Relaxed structures: amorphous Co62B33P5

A learned potential made each cell by melting and quenching, and DFT then relaxed it at 0 K.

A cell of the glass, with its volume free (33 B, 62 Co and 5 P atoms), relaxed in r2SCAN:
100
Lattice="9.6414 0 0 0 9.6414 0 0 0 9.6414" pbc="T T T"
B 3.268 8.566 0.048
B 0.912 4.303 0.059
B 8.07 2.592 0.214
B 4.816 9.577 0.456
B 2.441 1.818 0.551
Co 6.427 1.324 0.658
Co 0.471 2.274 0.706
B 8.495 6.425 0.75
Co 4.307 6.957 0.704
Co 8.629 4.449 0.828
B 4.29 4.836 0.807
Co 1.678 9.625 0.89
B 0.044 7.934 0.99
Co 6.569 5.94 1.102
Co 6.302 8.522 1.15
Co 8.754 0.146 1.29
Co 2.593 3.732 1.351
Co 4.179 1.547 1.483
Co 0.81 6.049 1.546
B 2.35 7.697 1.473
B 2.844 5.875 1.605
Co 5.738 3.526 1.687
B 0.593 3.859 1.951
Co 8.029 2.487 2.203
B 7.117 0.301 2.276
Co 3.937 8.83 2.328
B 7.295 4.516 2.357
B 5.546 7.192 2.424
B 0.265 1.146 2.526
Co 8.4 7.366 2.493
Co 2.092 1.729 2.657
Co 4.442 5.485 2.692
Co 0.795 8.689 2.937
Co 5.856 1.486 3.219
Co 9.002 4.786 3.229
Co 3.991 3.199 3.312
Co 2.41 6.791 3.363
B 3.83 1.101 3.469
B 9.469 2.82 3.585
B 0.289 6.699 3.566
Co 6.446 8.632 3.607
Co 1.676 3.912 3.718
Co 6.643 5.958 3.672
Co 8.442 0.566 3.754
Co 7.051 3.447 4.194
B 5.31 4.41 4.188
Co 4.598 7.385 4.293
B 4.813 9.562 4.274
B 2.786 2.232 4.582
Co 2.781 9.287 4.58
Co 0.837 1.602 4.748
B 0.167 9.288 4.797
B 8.36 2.101 4.996
Co 3.639 5.19 5.004
P 1.116 5.467 5.133
Co 8.501 6.102 5.186
Co 6.59 1.025 5.316
Co 1.018 7.622 5.27
Co 7.984 8.29 5.303
B 6.334 6.959 5.392
B 2.987 7.286 5.408
Co 9.362 3.78 5.526
Co 4.782 2.731 5.569
Co 6.062 4.91 6.004
Co 5.488 8.818 6.061
Co 2.17 3.752 6.184
B 1.229 9.521 6.181
Co 8.894 0.644 6.299
Co 2.627 1.404 6.393
Co 7.397 2.786 6.705
Co 4.552 6.735 6.672
B 4.254 0.509 6.837
P 0.611 2.218 6.939
P 8.211 4.998 7.022
Co 2.125 6.215 7.029
Co 2.866 8.609 7.038
Co 7.049 6.867 7.295
Co 9.587 8.08 7.36
P 7.321 9.076 7.35
B 4.023 2.323 7.463
B 5.582 3.172 7.475
Co 4.03 4.527 7.48
Co 5.859 1.067 7.797
B 1.356 4.657 7.949
Co 1.199 0.534 8.188
Co 9.233 3.514 8.265
B 3.414 7.104 8.39
Co 2.173 2.906 8.516
Co 5.111 8.43 8.462
Co 8.335 0.968 8.648
Co 6.717 4.49 8.561
B 6.785 2.524 8.694
Co 9.505 5.953 8.658
P 5.474 6.229 8.682
Co 3.525 0.77 8.82
Co 1.533 7.646 9.134
Co 4.594 3.046 9.342
Co 2.618 5.41 9.296
Co 7.982 8.006 9.297
B 0.035 9.083 9.277

A cell of the glass, with its volume free (33 B, 62 Co and 5 P atoms), relaxed in r2SCAN:
100
Lattice="9.6536 0 0 0 9.6536 0 0 0 9.6536" pbc="T T T"
Co 0.481 8.372 0.036
B 0.951 0.834 0.236
B 0.331 4.479 0.358
Co 7.314 2.067 0.519
Co 4.125 2.933 0.463
Co 7.953 4.575 0.516
B 7.043 6.599 0.676
Co 1.746 5.912 0.824
Co 5.385 0.633 1.017
Co 5.332 7.788 1.026
B 3.935 6.24 1.136
Co 1.522 2.693 1.15
B 9.114 3.037 1.214
Co 5.662 5.208 1.234
Co 8.935 6.706 1.22
Co 7.696 8.994 1.159
B 3.718 9.138 1.418
Co 9.284 1.124 1.898
B 1.143 7.541 1.949
Co 1.743 9.484 1.862
P 5.655 3.071 2.101
B 9.455 8.625 2.197
Co 3.521 1.57 2.333
Co 0.212 4.567 2.339
Co 3.179 7.424 2.436
Co 3.276 4.707 2.473
B 6.279 9.115 2.47
B 7.839 5.274 2.564
B 4.832 6.261 2.685
Co 7.807 3.21 2.773
B 1.534 6.041 2.793
Co 6.783 7.027 2.782
B 1.48 1.54 2.879
B 2.177 3.117 3.179
Co 4.473 9.226 3.288
Co 6.171 1.311 3.363
Co 5.951 4.813 3.612
Co 9.076 6.621 3.564
Co 8.004 9.105 3.557
Co 4.346 2.985 4.038
Co 0.504 0.286 4.143
B 8.946 4.6 4.134
Co 1.526 7.54 4.083
P 8.167 1.536 4.176
B 6.152 8.711 4.194
Co 0.364 2.812 4.33
B 7.444 5.806 4.417
Co 1.419 5.089 4.464
Co 4.892 7.013 4.502
B 3.299 8.268 4.479
B 4.488 1.069 4.604
Co 2.536 1.443 4.621
P 9.417 8.146 5.12
P 2.551 3.458 5.297
B 5.609 3.778 5.284
B 2.917 6.751 5.253
Co 7.726 3.474 5.385
Co 7.268 7.68 5.433
Co 3.916 5.035 5.51
Co 4.899 9.016 5.821
Co 8.887 5.787 5.916
B 1.234 0.761 5.96
Co 5.682 1.879 5.972
Co 6.297 5.53 6.09
Co 2.136 8.652 6.094
Co 8.95 1.2 6.206
Co 1.514 6.245 6.647
Co 1.29 2.608 6.757
Co 3.444 0.957 6.881
B 9.013 3.052 6.895
B 6.092 3.634 6.965
B 0.288 4.536 7.096
B 6.047 7.622 7.056
Co 6.973 9.628 7.076
Co 3.929 7.052 7.176
Co 9.261 8.208 7.228
B 3.084 5.21 7.325
B 7.646 6.666 7.291
Co 3.801 3.289 7.393
B 4.866 5.024 7.416
Co 7.893 4.548 7.731
Co 7.38 2.187 7.786
Co 1.258 0.318 7.918
B 3.094 8.905 7.892
B 1.572 7.871 7.962
Co 5.199 1.556 8.368
Co 1.665 4.366 8.508
B 2.214 6.3 8.501
Co 5.057 8.829 8.495
Co 9.505 6.146 8.561
Co 6.029 6.212 8.564
P 2.242 2.29 8.69
Co 7.489 7.977 8.845
Co 8.753 0.482 8.882
Co 9.499 2.788 8.896
Co 5.904 3.8 8.94
B 6.746 0.305 9.119
Co 3.851 5.223 9.202
Co 3.158 0.578 9.521
Co 3.041 7.764 9.582

A cell of the glass, with its volume free (33 B, 62 Co and 5 P atoms), relaxed in r2SCAN:
100
Lattice="9.6425 0 0 0 9.6425 0 0 0 9.6425" pbc="T T T"
Co 6.703 2.22 0.003
Co 1.885 6.053 0.235
B 3.483 2.675 0.321
Co 5.58 5.795 0.333
Co 8.128 0.232 0.447
B 1.905 1.902 0.357
B 4.277 8.392 0.729
B 0.184 7.154 0.84
Co 3.313 0.686 0.918
P 8.828 2.312 1.043
Co 5.67 0.25 1.11
Co 3.729 4.524 1.087
Co 2.05 8.298 1.123
Co 0.178 4.401 1.184
Co 7.337 4.099 1.526
Co 0.868 0.858 1.743
Co 3.66 6.716 1.738
Co 4.911 2.544 1.772
B 1.961 5.022 1.836
B 8.724 5.843 1.775
Co 8.211 7.757 1.843
B 6.995 6.041 1.961
Co 2.176 3.009 2.1
Co 5.802 7.591 2.063
B 0.317 8.569 2.158
B 7.074 9.346 2.352
Co 7.148 1.745 2.453
Co 0.844 6.568 2.692
Co 5.331 5.013 2.827
Co 4.028 8.92 2.82
B 5.402 0.86 3.106
Co 9.385 2.77 3.128
B 3.799 3.529 3.243
B 0.856 4.468 3.165
Co 8.805 0.093 3.423
B 2.779 7.353 3.421
Co 3.225 1.394 3.459
Co 2.789 5.255 3.609
Co 8.237 5.277 3.557
B 1.11 1.342 3.75
B 6.543 6.51 3.708
Co 1.545 8.978 3.709
P 7.456 3.28 4.047
Co 5.342 2.716 4.138
Co 6.631 8.513 4.109
Co 4.618 6.894 4.4
Co 1.763 3.126 4.541
Co 9.173 7.512 4.68
B 3.314 8.582 4.668
B 4.292 4.525 4.752
Co 4.765 0.374 4.983
Co 7.01 1.202 4.964
Co 0.663 5.243 5.006
Co 6.275 4.863 5.073
Co 2.145 7.049 5.328
Co 9.6 1.496 5.428
B 2.671 4.771 5.637
P 8.186 9.187 5.646
Co 2.387 0.779 5.655
B 9.623 3.474 5.651
P 8.066 5.883 5.664
Co 3.831 2.823 6.007
Co 7.679 3.091 6.282
B 0.47 6.788 6.479
B 5.574 3.738 6.633
Co 3.809 8.282 6.579
Co 0.536 8.875 6.566
Co 4.302 5.407 6.745
Co 6.192 9.103 6.726
B 4.043 0.591 6.826
Co 1.584 3.185 6.904
B 1.027 1.12 7.134
Co 9.284 4.895 7.1
Co 8.038 7.448 7.169
Co 5.644 1.718 7.327
B 9.364 2.527 7.25
B 2.091 7.573 7.334
Co 1.962 5.585 7.419
Co 8.13 0.854 7.523
Co 6.715 5.292 7.513
P 5.565 7.162 7.464
B 6.707 3.269 7.951
Co 2.995 1.713 8.14
Co 0.443 7.294 8.481
Co 2.063 9.234 8.509
Co 4.799 3.676 8.638
B 9.542 9.255 8.597
Co 4.56 9.421 8.596
B 6.49 0.396 8.753
Co 8.571 3.563 8.834
B 3.511 5.191 8.777
Co 3.671 7.171 8.756
B 0.371 5.165 8.902
Co 0.375 1.535 8.952
Co 1.956 3.771 9.192
B 6.695 4.32 9.316
Co 6.501 8.009 9.319
B 4.813 1.634 9.373
B 8.535 8.024 9.434
Co 8.125 5.979 9.528

A cell of the glass, with its volume free (33 B, 62 Co and 5 P atoms), relaxed in r2SCAN:
100
Lattice="9.6196 0 0 0 9.6196 0 0 0 9.6196" pbc="T T T"
B 5.41 2.092 0.1
Co 5.166 6.175 0.158
Co 4.123 0.504 0.263
Co 6.042 3.994 0.366
Co 7.459 2.013 0.621
Co 9.498 0.312 0.697
B 7.418 9.584 0.682
Co 2.724 6.154 0.772
B 2.274 4.193 0.859
Co 7.763 6.243 0.998
Co 0.61 7.521 0.983
B 4.681 7.919 1.103
B 4.249 4.85 1.409
B 8.399 8.261 1.357
Co 3.856 2.792 1.452
Co 1.979 1.055 1.647
Co 9.571 2.534 1.618
Co 0.417 5.146 1.682
Co 2.89 8.395 1.797
Co 5.808 0.718 1.898
B 6.059 5.451 1.866
B 5.99 2.753 1.97
B 1.791 3.026 2.081
B 3.793 0.837 2.288
Co 6.575 7.956 2.295
Co 7.658 3.973 2.375
B 1.806 6.728 2.523
Co 4.453 6.546 2.647
B 4.775 8.711 2.718
Co 8.111 0.309 2.806
Co 2.694 4.735 2.817
Co 8.878 7.293 3.019
B 4.733 2.254 3.206
B 2.512 0.275 3.45
B 8.557 2.311 3.423
Co 5.176 4.22 3.36
Co 0.63 1.144 3.545
Co 0.483 3.629 3.597
B 8.729 5.261 3.577
Co 6.8 5.98 3.718
Co 2.755 2.391 3.84
Co 1.462 8.289 3.837
B 3.456 8.316 3.842
B 6.345 9.577 3.802
Co 6.615 2.049 3.864
Co 0.904 5.901 4.103
Co 4.432 0.552 4.157
B 9.359 9.201 4.362
Co 5.292 7.872 4.579
Co 7.589 8.366 4.755
Co 8.101 3.718 4.949
Co 3.153 6.535 4.865
B 9.589 7.513 4.858
P 2.248 4.258 4.988
B 5.048 5.813 4.967
Co 8.43 1.178 5.298
Co 4.703 2.74 5.329
Co 8.422 6.182 5.636
Co 1.568 0.613 5.673
B 6.515 6.688 5.672
B 3.597 1.198 5.932
B 6.634 2.597 5.869
Co 0.521 2.861 5.91
Co 6.059 0.629 5.997
Co 3.649 8.803 5.978
P 1.76 7.801 6.127
Co 6.321 4.713 6.186
Co 3.857 4.684 6.479
Co 1.352 5.552 6.506
Co 9.352 8.562 6.491
Co 2.6 2.693 6.997
Co 4.943 6.773 7.014
Co 6.98 8.168 7.04
B 7.988 0.331 7.12
Co 8.899 4.63 7.285
Co 7.997 2.419 7.51
B 9.06 6.747 7.486
Co 5.383 2.874 7.682
P 4.944 8.977 7.676
Co 0.41 0.974 7.792
Co 2.847 0.523 7.852
B 0.522 3.126 7.959
P 2.997 6.024 8.034
B 7.01 4.062 8.147
B 5.407 4.923 8.072
Co 7.172 6.089 8.224
Co 1.22 7.322 8.251
Co 6.351 0.75 8.483
B 8.295 0.728 8.824
B 3.772 2.154 8.811
Co 1.227 4.837 8.868
Co 8.517 8.165 8.91
Co 3.715 4.202 9.014
Co 3.596 7.931 8.976
B 9.322 6.13 9.209
B 9.333 2.177 9.276
Co 1.833 2.51 9.407
Co 6.183 8.208 9.459
P 1.774 9.14 9.528
Co 8.512 4.119 9.562
